Relaxed point defects in Al3ZnSnAs5 (C222)

Each is one defect in a periodic cell, named by the atoms that it adds and removes. Nearby atoms may have rearranged, and its site needn't be the most stable one. Unless it was free, the lattice is the bulk crystal's, which may come from another functional.

One Zn vacancy (Al24As40Sn8Zn7), relaxed in r2SCAN:
79
Lattice="11.5369 0 0 -5.7685 0 -11.5194 8.6527 14.3715 17.2791" pbc="T T T"
Al -2.828 -0.001 -8.668
As -1.439 1.413 -7.204
As 4.33 1.375 -7.197
Zn -2.884 2.727 -5.762
Zn 2.884 2.706 -5.762
As 1.438 1.374 -4.326
As 7.207 1.414 -4.319
As 4.235 4.155 -4.253
As -1.526 4.158 -4.245
Al 8.596 -0.001 -2.856
Al -0.003 2.718 -2.886
Al 5.761 2.737 -2.873
Al 2.882 5.655 -2.878
Al 8.664 5.668 -2.87
As 1.52 4.148 -1.511
As 7.291 4.169 -1.511
As 4.304 7.196 -1.538
As 10.105 7.208 -1.542
As 4.323 1.394 -1.436
As 10.092 1.385 -1.438
Zn 2.892 2.722 -0.001
Zn 8.645 2.722 -0.004
Sn 0 5.613 -0.002
Sn 5.768 5.627 -0.002
Sn 2.816 8.823 -0.049
Sn 8.721 8.823 0.044
As 1.445 1.385 1.434
As 7.214 1.394 1.432
As 10.3 10.356 1.396
As 10.016 4.148 1.506
As 4.245 4.169 1.507
As 1.432 7.209 1.537
As 7.233 7.197 1.534
As 4.405 10.185 1.493
Al 11.484 8.767 2.823
Al 5.776 2.737 2.869
Al 11.539 2.718 2.881
Al 2.872 5.668 2.865
Al 8.655 5.655 2.874
Al 5.772 8.701 2.872
Al 2.9 11.586 2.889
Al 8.696 11.578 2.851
As 7.301 4.155 4.248
As 13.063 4.158 4.24
As 4.328 7.175 4.214
As 10.099 7.194 4.195
As 7.128 10.202 4.242
As 12.885 10.192 4.245
As 10.08 12.948 4.333
As 4.326 12.961 4.321
Sn 11.529 5.604 5.747
Sn 5.776 5.604 5.768
Sn 2.884 8.758 5.758
Sn 8.653 8.756 5.757
Zn 5.768 11.633 5.755
Zn 11.537 11.633 5.759
Al 2.884 14.352 5.757
Al 8.652 14.361 5.758
As 7.225 12.948 7.182
As 12.979 12.961 7.194
As 7.206 7.194 7.32
As 12.977 7.175 7.301
As 4.421 10.192 7.27
As 10.177 10.202 7.273
Al 11.533 8.701 8.643
Al 14.406 11.586 8.625
Al 11.532 14.352 8.635
Al 5.821 8.767 8.692
Al 8.61 11.578 8.664
As 12.9 10.185 10.022
As 15.804 13.046 10.016
As 7.005 10.356 10.118
As 10.097 12.937 10.057
Zn 11.537 11.642 11.517
Al 8.672 14.364 11.455
Al 14.401 14.364 11.58
As 12.977 12.937 12.977
As 7.269 13.045 13.018
Al 11.542 14.352 14.399
